Relaxed surfaces of Fe3Ir5 (Cmmm)

Miller indices refer to the conventional cell with roughly a = 7.5 Å, b = 7.6 Å, c = 3.8 Å. A slab's termination, or an adsorbate's site, needn't be the most stable one. Unless it was free, the lattice is the bulk crystal's, which may come from another functional.

A (221) slab (30 Fe and 50 Ir atoms), relaxed in r2SCAN:
80
Lattice="10.5718 0 0 4.942 9.4096 0 0 0 23.1628" pbc="T T F"
Fe 9.141 2.433 7.221
Ir 11.794 2.355 7.247
Fe 2.456 4.672 7.225
Ir 5.087 4.671 7.242
Ir 7.715 4.671 7.242
Fe 11.612 7.138 7.221
Ir 14.265 7.06 7.247
Fe 4.927 9.377 7.225
Ir 7.558 9.376 7.242
Ir 10.186 9.376 7.242
Ir 7.959 0.018 7.319
Fe 3.9 2.274 7.3
Ir 6.519 2.335 7.287
Ir 10.43 4.722 7.319
Fe 6.371 6.979 7.3
Ir 8.99 7.039 7.287
Ir 10.321 1.435 9.344
Ir 12.792 6.14 9.344
Ir 2.457 1.474 9.372
Ir 5.156 1.519 9.447
Fe 7.744 1.461 9.39
Ir 3.695 3.82 9.399
Ir 8.976 3.819 9.401
Fe 11.62 3.75 9.442
Fe 6.346 3.895 9.379
Ir 4.928 6.179 9.372
Ir 7.627 6.223 9.447
Fe 10.215 6.166 9.39
Ir 6.166 8.525 9.399
Ir 11.447 8.524 9.401
Fe 14.091 8.455 9.442
Fe 8.817 8.6 9.379
Fe 1.062 0.686 11.535
Ir 7.534 2.927 11.538
Fe 3.533 5.39 11.535
Ir 10.005 7.632 11.538
Fe 6.354 0.525 11.627
Ir 3.708 0.605 11.581
Ir 8.994 0.605 11.581
Ir 2.352 2.988 11.625
Fe 4.943 2.958 11.581
Ir 10.229 2.958 11.581
Fe 8.825 5.23 11.627
Ir 6.179 5.31 11.581
Ir 11.465 5.31 11.581
Ir 4.823 7.693 11.625
Fe 7.414 7.662 11.581
Ir 12.7 7.662 11.581
Fe 8.839 2.165 13.721
Ir 4.731 4.397 13.716
Fe 11.31 6.87 13.721
Ir 7.202 9.101 13.716
Fe 3.541 2.02 13.784
Ir 6.192 2.095 13.764
Ir 11.483 2.096 13.762
Ir 7.43 4.441 13.791
Ir 10.137 4.481 13.819
Fe 12.715 4.454 13.773
Fe 6.012 6.725 13.784
Ir 8.663 6.8 13.764
Ir 13.954 6.801 13.762
Ir 9.901 9.146 13.791
Ir 12.608 9.185 13.819
Fe 15.186 9.159 13.773
Ir 10.029 1.193 15.844
Ir 12.5 5.898 15.844
Ir 2.172 1.244 15.921
Ir 4.8 1.244 15.921
Fe 7.431 1.243 15.938
Fe 11.318 3.482 15.942
Ir 3.368 3.581 15.876
Fe 5.987 3.641 15.863
Ir 8.665 3.56 15.915
Ir 4.643 5.949 15.921
Ir 7.271 5.949 15.921
Fe 9.902 5.948 15.938
Fe 13.789 8.187 15.942
Ir 5.839 8.285 15.876
Fe 8.458 8.346 15.863
Ir 11.136 8.265 15.915

A (110) slab (12 Fe and 20 Ir atoms), relaxed in r2SCAN with the first 16 atoms held:
32
Lattice="6.5669 0 0 -2.0353 6.2423 0 0 0 23.6592" pbc="T T F"
Ir 6.084 0.349 9.81
Ir 3.933 1.909 9.81
Ir 1.783 3.47 9.81
Ir -0.368 5.031 9.81
Fe 1.704 1.155 11.072
Fe 3.969 4.276 11.072
Ir -0.457 2.712 11.2
Ir 1.809 5.833 11.2
Fe 5.923 0.465 12.459
Ir 3.772 2.026 12.459
Fe 1.622 3.586 12.459
Ir -0.529 5.147 12.459
Ir 1.435 1.339 13.719
Ir 3.7 4.46 13.719
Fe -0.726 2.897 13.846
Fe 1.54 6.018 13.846
Fe 6.18 0.273 7.281
Ir 4.099 1.778 7.251
Fe 1.879 3.394 7.281
Ir -0.202 4.899 7.251
Ir 1.765 1.109 8.351
Ir 4.031 4.23 8.351
Fe -0.407 2.669 8.543
Fe 1.859 5.79 8.543
Ir 5.756 0.585 15.145
Ir 1.455 3.706 15.145
Ir 3.592 2.152 15.237
Ir -0.709 5.273 15.237
Fe 1.339 1.399 16.253
Ir -0.79 2.95 16.345
Fe 3.605 4.52 16.253
Ir 1.476 6.071 16.345
